Relaxed structures from a DFT study of Os on C's site in C (Fd-3m)

They can include metastable forms and reference structures, such as a clean host or a free molecule. Learned potentials proposed many of the starting structures, and made any amorphous part.

A periodic cell (C255Os, charge +1, net moment 1 μB), relaxed in HSE06:
256
Lattice="-7.0907 7.0907 7.0907 7.0907 -7.0907 7.0907 7.0907 7.0907 -7.0907" pbc="T T T"
C 6.2 6.204 -6.2
C 7.084 5.322 -5.318
C 5.316 7.091 -5.315
C 6.2 4.433 -4.431
C 9.706 4.47 -4.438
C 4.432 6.206 -4.43
C 10.577 3.597 -3.558
C 3.55 3.547 -3.544
C 7.084 3.547 -3.546
C 5.317 5.319 -3.545
C 8.841 5.338 -3.547
C 3.55 7.096 -3.544
C 2.669 2.662 -2.655
C 9.725 2.66 -2.658
C 4.434 4.433 -2.659
C 7.968 4.435 -2.661
C 2.67 6.216 -2.658
C 6.203 6.206 -2.66
C 4.433 7.979 -2.66
C 3.55 1.774 -1.771
C 7.084 1.772 -1.771
C 5.318 3.542 -1.775
C 8.853 3.547 -1.77
C 1.794 3.555 -1.763
C 3.551 5.322 -1.772
C 7.088 5.316 -1.776
C 1.775 7.096 -1.773
C 5.318 7.091 -1.775
C 3.544 8.864 -1.775
C 10.577 1.759 -1.721
C 2.666 0.889 -0.882
C 6.2 0.886 -0.885
C 4.434 2.659 -0.885
C 7.968 2.657 -0.882
C 11.52 2.655 -0.871
C 2.67 4.438 -0.88
C 6.204 4.424 -0.894
C 9.75 4.43 -0.888
C 0.891 6.214 -0.881
C 4.434 6.204 -0.89
C 2.655 7.98 -0.891
C 4.428 9.752 -0.892
C 9.706 0.879 -0.847
C 0.928 2.666 -0.847
C 0.001 0 0.005
C 3.547 0.004 -0.001
C 7.084 0 0.004
C 10.625 -0.007 0.017
C 1.793 1.775 0.02
C 5.317 1.773 0.002
C 8.841 1.77 0.02
C 3.551 3.545 0.004
C 7.088 3.541 -0.001
C 10.634 3.545 0.005
C 0.009 3.553 0.017
C 1.776 5.322 0.004
C 5.319 5.303 -0.015
C -0.003 7.095 0.002
C 3.543 7.091 -0.005
C 1.751 8.866 -0.019
C 3.535 10.643 -0.016
C 2.615 9.757 0.848
C 2.653 -0.877 0.882
C 6.2 -0.883 0.886
C 9.744 -0.891 0.896
C 0.889 0.89 0.892
C 4.432 0.888 0.888
C 7.965 0.886 0.898
C 11.519 0.884 0.893
C -0.884 2.661 0.893
C 2.67 2.66 0.898
C 6.203 2.657 0.888
C 9.746 2.656 0.892
C 0.891 4.437 0.896
C 4.434 4.428 0.886
C 7.981 4.423 0.882
C -0.887 6.212 0.895
C 2.659 6.207 0.889
C 6.212 6.172 0.854
C 0.878 7.98 0.883
C 4.429 7.981 0.872
C 0.874 11.529 0.881
C 5.326 7.048 1.73
C 3.486 8.877 1.722
C 3.535 -1.756 1.766
C 7.092 -1.768 1.773
C 10.637 -1.774 1.777
C 1.769 0.005 1.774
C 5.316 0.003 1.773
C 8.86 0.001 1.778
C 0 1.774 1.776
C 3.55 1.774 1.778
C 7.085 1.772 1.778
C 10.635 1.772 1.776
C -1.772 3.545 1.776
C 1.775 3.544 1.778
C 5.318 3.543 1.773
C 8.865 3.541 1.774
C -0.003 5.32 1.777
C 3.543 5.313 1.773
C 7.1 5.302 1.766
C -1.773 7.094 1.776
C 1.762 7.089 1.771
C -0.006 8.864 1.772
C -1.774 10.633 1.776
C 1.75 10.646 1.764
C 4.252 9.913 2.496
C 9.757 -2.656 2.662
C 6.205 -2.644 2.663
C 0.874 -0.875 2.659
C 4.428 -0.88 2.657
C 7.979 -0.881 2.663
C -0.889 0.889 2.661
C 2.658 0.888 2.66
C 6.202 0.888 2.662
C 9.749 0.887 2.662
C -2.658 2.657 2.661
C 0.885 2.658 2.662
C 4.433 2.658 2.662
C 7.976 2.657 2.66
C -0.888 4.431 2.661
C 2.655 4.427 2.663
C 6.207 4.425 2.657
C -2.657 6.203 2.659
C 0.878 6.201 2.662
C 4.429 6.19 2.663
C -0.89 7.978 2.661
C 2.634 7.977 2.659
C -2.657 9.749 2.661
C 0.874 9.753 2.656
C 5.317 -1.764 3.546
C 8.884 -1.753 3.548
C -0.006 0.005 3.545
C 3.544 0.003 3.545
C 7.091 0.003 3.547
C -1.773 1.773 3.546
C 1.772 1.773 3.546
C 5.317 1.773 3.546
C 8.863 1.773 3.546
C -3.541 3.54 3.545
C -0.006 3.54 3.547
C 3.544 3.542 3.547
C 7.091 3.542 3.545
C -1.773 5.317 3.546
C 1.751 5.298 3.548
C 5.317 5.309 3.546
C -3.54 7.089 3.545
C -0.006 7.089 3.547
C -1.773 8.863 3.546
C 1.756 8.863 3.546
C 7.149 -3.494 3.559
C 3.486 7.039 3.559
C 4.429 -2.644 4.428
C 8.019 -2.62 4.439
C 2.655 -0.881 4.429
C 6.207 -0.88 4.434
C 0.885 0.887 4.43
C 4.433 0.888 4.43
C 7.976 0.888 4.431
C -0.889 2.657 4.431
C 2.658 2.657 4.431
C 6.202 2.658 4.43
C 9.749 2.658 4.43
C -2.659 4.431 4.43
C 0.874 4.421 4.433
C 4.428 4.425 4.434
C 7.979 4.427 4.429
C -4.425 6.201 4.43
C -0.89 6.203 4.432
C 2.615 6.166 4.439
C 6.205 6.19 4.428
C -2.657 7.978 4.431
C 0.874 7.974 4.435
C -0.89 9.749 4.431
C 6.382 -4.269 4.595
C 4.252 7.814 4.595
C 3.543 -1.768 5.318
C 7.1 -1.756 5.326
C 1.775 0.001 5.314
C 5.318 0.003 5.318
C 0 1.772 5.315
C 3.55 1.772 5.313
C 7.085 1.774 5.313
C -1.774 3.545 5.316
C 1.769 3.541 5.317
C 5.316 3.543 5.318
C 8.86 3.544 5.314
C -3.544 5.32 5.314
C -0.007 5.314 5.318
C 3.535 5.302 5.326
C 7.092 5.313 5.318
C -5.309 7.089 5.32
C -1.774 7.094 5.315
C 1.75 7.081 5.328
C 7.149 -5.305 5.37
C 5.326 -3.503 5.361
C 5.309 7.048 5.361
C 6.205 -6.201 6.22
C 6.212 -2.626 6.237
C 0.891 -0.891 6.196
C 4.434 -0.883 6.205
C -0.884 0.884 6.198
C 2.67 0.886 6.194
C 6.203 0.888 6.204
C 0.889 2.656 6.2
C 4.432 2.657 6.204
C 7.965 2.66 6.194
C -4.438 4.437 6.196
C -0.89 4.432 6.201
C 2.653 4.423 6.21
C 6.2 4.428 6.205
C -2.66 6.212 6.197
C 0.874 6.198 6.211
C 4.423 6.172 6.237
C 5.317 -5.318 7.1
C 1.776 -1.776 7.088
C 5.319 -1.758 7.106
C 0.009 -0.007 7.075
C 3.551 0 7.087
C -1.773 1.773 7.082
C 1.793 1.77 7.072
C 5.317 1.773 7.09
C 0.001 3.545 7.086
C 3.547 3.541 7.093
C 7.084 3.545 7.087
C -5.322 5.322 7.088
C -1.776 5.333 7.076
C 1.768 5.315 7.095
C 5.315 5.303 7.106
C 0.928 0.879 7.939
C -2.668 4.464 7.945
C 4.434 -2.658 7.981
C 2.67 -0.892 7.971
C 4.434 0.886 7.976
C -0.885 2.655 7.963
C 2.666 2.657 7.974
C 6.2 2.659 7.976
C 0.885 4.43 7.98
C 4.431 4.424 7.985
C 0.058 1.759 8.812
C -1.782 3.588 8.821
C 3.551 -1.777 8.864
C 1.794 -0.009 8.854
C 3.55 1.772 8.862
C 1.782 3.547 8.862
C -0.709 0.723 9.587
C 2.67 -2.67 9.75
C 0.928 -0.925 9.743
C 2.669 0.883 9.747
C 0.91 2.659 9.75
C 1.793 -1.792 10.634
C 0.058 -0.051 10.623
Os -1.773 1.773 10.636
C 1.788 1.773 10.636
C 0.91 0.886 11.523
C 0.885 -0.884 13.293

A periodic cell (C255Os), relaxed in HSE06:
256
Lattice="-7.0907 7.0907 7.0907 7.0907 -7.0907 7.0907 7.0907 7.0907 -7.0907" pbc="T T T"
C 6.201 6.202 -6.199
C 7.085 5.321 -5.317
C 5.316 7.09 -5.315
C 6.202 4.431 -4.431
C 4.432 6.205 -4.429
C 3.548 3.546 -3.544
C 7.087 3.546 -3.546
C 5.318 5.318 -3.545
C 3.55 7.096 -3.544
C 2.665 2.662 -2.656
C 4.433 4.431 -2.659
C 7.972 4.434 -2.662
C 2.67 6.215 -2.659
C 6.203 6.205 -2.661
C 4.433 7.979 -2.66
C 3.548 1.774 -1.772
C 7.087 1.771 -1.772
C 5.319 3.54 -1.778
C 8.858 3.545 -1.773
C 1.79 3.555 -1.763
C 3.55 5.321 -1.773
C 7.09 5.315 -1.778
C 1.776 7.096 -1.773
C 5.319 7.09 -1.775
C 3.545 8.865 -1.775
C 10.585 1.754 -1.721
C 2.663 0.889 -0.884
C 6.202 0.887 -0.886
C 4.433 2.658 -0.886
C 7.972 2.656 -0.884
C 2.669 4.437 -0.881
C 6.204 4.421 -0.897
C 0.891 6.214 -0.881
C 4.434 6.202 -0.891
C 2.656 7.98 -0.891
C 9.71 0.881 -0.847
C 0.925 2.664 -0.847
C -0.001 0 0.005
C 3.545 0.005 -0.003
C 7.085 0.001 0.004
C 10.626 -0.009 0.018
C 1.792 1.776 0.02
C 5.318 1.773 0
C 8.843 1.769 0.02
C 3.55 3.545 0.004
C 7.09 3.54 -0.003
C 0.009 3.555 0.018
C 1.776 5.322 0.005
C 5.321 5.298 -0.019
C -0.001 7.096 0.004
C 3.545 7.091 -0.004
C 1.752 8.867 -0.019
C 6.209 6.165 0.848
C 2.62 9.755 0.848
C 2.653 -0.876 0.881
C 6.201 -0.881 0.884
C 9.744 -0.892 0.897
C 0.888 0.889 0.892
C 4.432 0.888 0.887
C 7.965 0.886 0.898
C 11.519 0.884 0.893
C -0.884 2.662 0.893
C 2.67 2.659 0.898
C 6.203 2.657 0.887
C 9.747 2.656 0.892
C 0.891 4.437 0.897
C 4.434 4.427 0.884
C 7.982 4.422 0.881
C -0.887 6.215 0.898
C 2.661 6.207 0.889
C 0.881 7.98 0.884
C 4.433 7.979 0.873
C 0.876 11.528 0.881
C 5.336 7.04 1.722
C 3.494 8.882 1.722
C 3.536 -1.755 1.764
C 7.09 -1.768 1.773
C 10.636 -1.776 1.778
C 1.769 0.005 1.774
C 5.316 0.003 1.773
C 8.86 0.001 1.778
C 0 1.774 1.776
C 3.55 1.774 1.778
C 7.085 1.771 1.778
C 10.635 1.772 1.776
C -1.772 3.546 1.776
C 1.776 3.545 1.778
C 5.319 3.542 1.773
C 8.866 3.54 1.774
C -0.001 5.321 1.778
C 3.545 5.313 1.773
C 7.1 5.3 1.764
C -1.772 7.096 1.778
C 1.767 7.091 1.773
C -0.004 8.865 1.773
C -1.774 10.631 1.778
C 1.754 10.645 1.764
C 9.754 -2.657 2.662
C 2.62 -2.62 2.654
C 6.202 -2.646 2.661
C 0.875 -0.875 2.659
C 4.429 -0.88 2.657
C 7.979 -0.881 2.662
C -0.889 0.888 2.661
C 2.659 0.888 2.66
C 6.202 0.888 2.661
C 9.75 0.887 2.661
C -2.657 2.657 2.661
C 0.886 2.658 2.661
C 4.433 2.658 2.661
C 7.976 2.657 2.66
C -0.887 4.431 2.661
C 2.656 4.427 2.662
C 6.207 4.425 2.657
C -2.657 6.205 2.66
C 0.881 6.202 2.662
C 4.433 6.191 2.661
C -0.888 7.979 2.661
C 2.645 7.979 2.661
C -2.658 9.748 2.661
C 0.879 9.752 2.657
C 3.494 -3.494 3.527
C 1.752 -1.753 3.542
C 5.318 -1.765 3.546
C 8.883 -1.753 3.549
C -0.006 0.005 3.544
C 3.545 0.003 3.544
C 7.091 0.003 3.547
C -1.773 1.773 3.546
C 1.772 1.773 3.546
C 5.318 1.773 3.546
C 8.863 1.773 3.546
C -3.541 3.54 3.544
C -0.006 3.54 3.547
C 3.545 3.542 3.547
C 7.091 3.542 3.544
C -1.773 5.318 3.546
C 1.752 5.298 3.549
C 5.318 5.31 3.546
C -3.543 7.09 3.544
C -0.004 7.09 3.547
C -1.773 8.863 3.546
C 1.764 8.863 3.546
C 7.141 -3.494 3.564
C 3.494 7.04 3.564
C 4.433 -2.646 4.43
C 8.015 -2.62 4.437
C 2.656 -0.881 4.429
C 6.207 -0.88 4.435
C 0.886 0.887 4.43
C 4.433 0.888 4.43
C 7.976 0.888 4.431
C -0.889 2.657 4.431
C 2.659 2.657 4.431
C 6.202 2.658 4.43
C 9.75 2.658 4.43
C -2.659 4.431 4.43
C 0.875 4.421 4.432
C 4.429 4.425 4.435
C 7.979 4.427 4.429
C -4.427 6.202 4.429
C -0.889 6.205 4.431
C 2.62 6.165 4.437
C 6.202 6.191 4.43
C -2.658 7.979 4.43
C 0.879 7.974 4.435
C -0.888 9.748 4.43
C 2.645 9.748 4.43
C 6.368 -4.268 4.596
C 4.267 7.813 4.596
C 3.545 -1.768 5.318
C 7.1 -1.755 5.328
C 1.776 0.001 5.313
C 5.319 0.003 5.319
C 0 1.772 5.315
C 3.55 1.771 5.313
C 7.085 1.774 5.313
C -1.774 3.546 5.315
C 1.769 3.54 5.318
C 5.316 3.542 5.319
C 8.86 3.545 5.313
C -3.545 5.321 5.313
C -0.006 5.315 5.318
C 3.536 5.3 5.328
C 7.09 5.313 5.318
C -5.314 7.091 5.318
C -1.774 7.096 5.313
C 1.754 7.081 5.328
C 7.141 -5.3 5.369
C 5.336 -3.494 5.369
C 5.299 7.04 5.369
C 6.202 -6.203 6.218
C 4.433 -4.433 6.218
C 2.661 -2.662 6.202
C 6.209 -2.62 6.244
C 0.891 -0.892 6.195
C 4.434 -0.881 6.207
C -0.884 0.884 6.198
C 2.67 0.886 6.194
C 6.203 0.888 6.204
C -2.662 2.662 6.198
C 0.888 2.656 6.2
C 4.432 2.657 6.204
C 7.965 2.659 6.194
C -4.438 4.437 6.195
C -0.89 4.434 6.2
C 2.653 4.422 6.21
C 6.201 4.427 6.207
C -2.66 6.215 6.194
C 0.876 6.199 6.21
C 4.426 6.165 6.244
C 5.318 -5.318 7.099
C 3.545 -3.546 7.096
C 1.776 -1.777 7.087
C 5.321 -1.753 7.111
C 0.009 -0.009 7.073
C 3.55 0.001 7.088
C -1.773 1.773 7.083
C 1.792 1.769 7.071
C 5.318 1.773 7.091
C -0.001 3.545 7.086
C 3.545 3.54 7.094
C 7.085 3.545 7.088
C -3.555 3.555 7.073
C -5.323 5.322 7.087
C -1.777 5.338 7.071
C 1.768 5.314 7.095
C 5.314 5.298 7.111
C 0.925 0.881 7.938
C -2.665 4.471 7.938
C 4.434 -2.657 7.982
C 2.669 -0.892 7.972
C 4.433 0.887 7.978
C -0.888 2.657 7.964
C 2.663 2.656 7.975
C 6.202 2.658 7.978
C 0.883 4.429 7.98
C 4.431 4.421 7.988
C 0.051 1.754 8.813
C -1.792 3.596 8.813
C 3.55 -1.776 8.864
C 1.79 -0.009 8.854
C 3.548 1.772 8.863
C 1.777 3.545 8.864
C -0.723 0.722 9.586
C -2.824 2.823 9.586
C 2.67 -2.67 9.75
C 0.925 -0.925 9.745
C 2.665 0.884 9.747
C 0.899 2.657 9.752
C 1.792 -1.792 10.633
C 0.051 -0.051 10.618
Os -1.773 1.773 10.636
C 1.78 1.773 10.636
C 0.899 0.888 11.521
C 0.883 -0.884 13.293

A periodic cell (C255Os, charge -1, net moment 1 μB), relaxed in HSE06:
256
Lattice="-7.0907 7.0907 7.0907 7.0907 -7.0907 7.0907 7.0907 7.0907 -7.0907" pbc="T T T"
C 6.2 6.202 -6.199
C 7.083 5.323 -5.318
C 5.316 7.091 -5.315
C 6.201 4.431 -4.431
C 4.432 6.204 -4.429
C 3.547 3.545 -3.544
C 7.087 3.546 -3.546
C 5.317 5.318 -3.545
C 3.55 7.095 -3.544
C 2.664 2.661 -2.656
C 9.739 2.659 -2.66
C 4.433 4.431 -2.659
C 7.97 4.436 -2.661
C 2.669 6.214 -2.66
C 6.202 6.206 -2.66
C 4.433 7.979 -2.66
C 3.547 1.774 -1.772
C 7.089 1.772 -1.773
C 5.319 3.54 -1.777
C 8.858 3.544 -1.772
C 1.788 3.552 -1.762
C 3.55 5.32 -1.773
C 7.089 5.315 -1.776
C 1.775 7.095 -1.774
C 5.318 7.091 -1.774
C 3.544 8.864 -1.776
C 10.596 1.748 -1.724
C 2.663 0.89 -0.884
C 6.203 0.888 -0.887
C 9.715 0.882 -0.85
C 4.433 2.659 -0.886
C 7.972 2.657 -0.883
C 2.668 4.435 -0.881
C 6.203 4.421 -0.896
C 0.89 6.212 -0.882
C 4.433 6.201 -0.891
C 2.655 7.979 -0.892
C 0.924 2.66 -0.848
C -0.002 0.001 0.004
C 3.545 0.008 -0.005
C 7.086 0.001 0.003
C 10.629 -0.01 0.016
C 1.792 1.777 0.02
C 5.318 1.773 0
C 8.845 1.768 0.019
C 3.551 3.545 0.004
C 7.09 3.54 -0.002
C 0.01 3.552 0.016
C 1.776 5.321 0.005
C 5.322 5.3 -0.017
C -0.002 7.095 0.003
C 3.546 7.091 -0.004
C 1.743 8.867 -0.029
C 2.607 9.752 0.835
C 2.653 -0.874 0.881
C 6.201 -0.88 0.883
C 9.745 -0.891 0.896
C 0.888 0.89 0.891
C 4.432 0.889 0.887
C 7.967 0.887 0.897
C 11.52 0.884 0.892
C -0.884 2.661 0.892
C 2.67 2.659 0.898
C 6.203 2.657 0.887
C 9.748 2.656 0.891
C 0.891 4.435 0.896
C 4.434 4.427 0.885
C 7.981 4.422 0.883
C -0.888 6.214 0.897
C 2.661 6.206 0.889
C 6.208 6.169 0.853
C 0.879 7.979 0.883
C 4.431 7.978 0.877
C 0.873 11.528 0.881
C 5.342 7.042 1.733
C 3.48 8.88 1.708
C 3.534 -1.751 1.762
C 7.09 -1.768 1.774
C 10.636 -1.777 1.779
C 1.767 0.008 1.773
C 5.317 0.003 1.772
C 8.86 0 1.778
C -0.001 1.774 1.776
C 3.55 1.774 1.779
C 7.086 1.771 1.778
C 10.636 1.771 1.775
C -1.772 3.545 1.775
C 1.776 3.545 1.779
C 5.319 3.543 1.773
C 8.867 3.54 1.773
C -0.001 5.32 1.778
C 3.547 5.314 1.775
C 7.1 5.302 1.766
C -1.772 7.095 1.778
C 1.768 7.091 1.774
C -0.004 8.864 1.772
C -1.775 10.63 1.778
C 1.75 10.647 1.762
C 9.754 -2.658 2.662
C 2.607 -2.608 2.657
C 6.203 -2.649 2.659
C 0.869 -0.87 2.66
C 4.429 -0.879 2.657
C 7.98 -0.882 2.661
C -0.891 0.89 2.661
C 2.659 0.889 2.66
C 6.202 0.887 2.661
C 9.75 0.887 2.661
C -2.657 2.657 2.66
C 0.886 2.659 2.661
C 4.433 2.658 2.661
C 7.976 2.657 2.66
C -0.888 4.431 2.661
C 2.657 4.427 2.662
C 6.207 4.426 2.658
C -2.657 6.204 2.66
C 0.881 6.201 2.661
C 4.435 6.192 2.663
C -0.888 7.979 2.661
C 2.649 7.978 2.659
C -2.659 9.747 2.661
C 0.879 9.752 2.657
C 3.48 -3.481 3.529
C 5.317 -1.768 3.545
C 8.881 -1.755 3.55
C 1.743 -1.743 3.542
C -0.009 0.008 3.544
C 3.544 0.003 3.545
C 7.09 0.002 3.546
C -1.774 1.773 3.546
C 1.772 1.773 3.546
C 5.317 1.773 3.545
C 8.863 1.772 3.545
C -3.54 3.54 3.544
C -0.005 3.54 3.547
C 3.545 3.543 3.547
C 7.09 3.543 3.544
C -1.773 5.318 3.545
C 1.755 5.3 3.55
C 5.319 5.312 3.547
C -3.543 7.091 3.544
C -0.002 7.091 3.546
C -1.773 8.864 3.545
C 1.768 8.864 3.545
C 7.138 -3.505 3.57
C 3.505 7.042 3.57
C 4.431 -2.649 4.431
C 8.012 -2.625 4.436
C 2.655 -0.88 4.429
C 6.206 -0.883 4.434
C 0.885 0.888 4.431
C 4.433 0.887 4.43
C 7.975 0.887 4.43
C -0.889 2.657 4.431
C 2.659 2.657 4.431
C 6.2 2.657 4.428
C 9.749 2.658 4.429
C -2.659 4.432 4.429
C 0.876 4.421 4.431
C 4.43 4.426 4.435
C 7.979 4.427 4.428
C -4.428 6.202 4.428
C -0.888 6.206 4.43
C 2.625 6.169 4.436
C 6.204 6.195 4.432
C -2.658 7.981 4.428
C 0.882 7.975 4.434
C -0.888 9.748 4.43
C 6.358 -4.304 4.586
C 4.304 7.823 4.586
C 3.546 -1.768 5.318
C 7.099 -1.759 5.327
C 1.775 0.001 5.314
C 5.318 0.002 5.318
C -0.001 1.772 5.317
C 3.55 1.771 5.314
C 7.082 1.774 5.31
C -1.774 3.546 5.315
C 1.77 3.54 5.318
C 5.316 3.543 5.318
C 8.858 3.545 5.311
C -3.546 5.323 5.311
C -0.005 5.315 5.317
C 3.538 5.302 5.328
C 7.089 5.314 5.317
C -5.314 7.092 5.317
C -1.774 7.099 5.31
C 1.758 7.082 5.327
C 7.135 -5.302 5.363
C 5.342 -3.505 5.366
C 5.302 7.046 5.363
C 6.204 -6.205 6.214
C 4.435 -4.435 6.217
C 2.661 -2.662 6.203
C 6.208 -2.625 6.24
C 0.89 -0.891 6.196
C 4.433 -0.882 6.208
C -0.885 0.884 6.201
C 2.669 0.887 6.195
C 6.202 0.887 6.203
C -2.662 2.662 6.198
C 0.889 2.657 6.2
C 4.432 2.657 6.204
C 7.96 2.658 6.188
C -4.438 4.437 6.192
C -0.889 4.436 6.198
C 2.655 4.422 6.21
C 6.2 4.427 6.207
C -2.659 6.221 6.188
C 0.878 6.2 6.209
C 4.43 6.166 6.243
C 5.319 -5.32 7.097
C 3.547 -3.548 7.095
C 1.776 -1.777 7.088
C 5.322 -1.755 7.109
C 0.008 -0.009 7.077
C 3.55 0 7.089
C -1.774 1.773 7.086
C 1.79 1.768 7.073
C 5.317 1.772 7.091
C 0 3.544 7.086
C 3.545 3.54 7.095
C 7.083 3.545 7.086
C -3.557 3.556 7.069
C -5.323 5.323 7.086
C -1.777 5.347 7.062
C 1.769 5.314 7.095
C 5.313 5.298 7.111
C 0.922 0.882 7.943
C -2.661 4.483 7.926
C 4.434 -2.658 7.982
C 2.668 -0.891 7.973
C 4.433 0.887 7.978
C -0.888 2.659 7.967
C 2.663 2.656 7.976
C 6.201 2.658 7.977
C 0.884 4.429 7.98
C 4.432 4.42 7.989
C 0.048 1.748 8.824
C -1.79 3.61 8.799
C 3.551 -1.777 8.864
C 1.788 -0.01 8.857
C 3.547 1.771 8.864
C 1.776 3.543 8.866
C -2.906 2.906 9.503
C -0.733 0.732 9.623
C 0.924 -0.925 9.749
C 2.664 0.884 9.748
C 2.67 -2.671 9.75
C 0.898 2.655 9.753
C 1.792 -1.793 10.632
C 0.045 -0.045 10.62
C 1.778 1.771 10.638
Os -1.856 1.855 10.554
C 0.896 0.886 11.523
C 0.883 -0.884 13.293
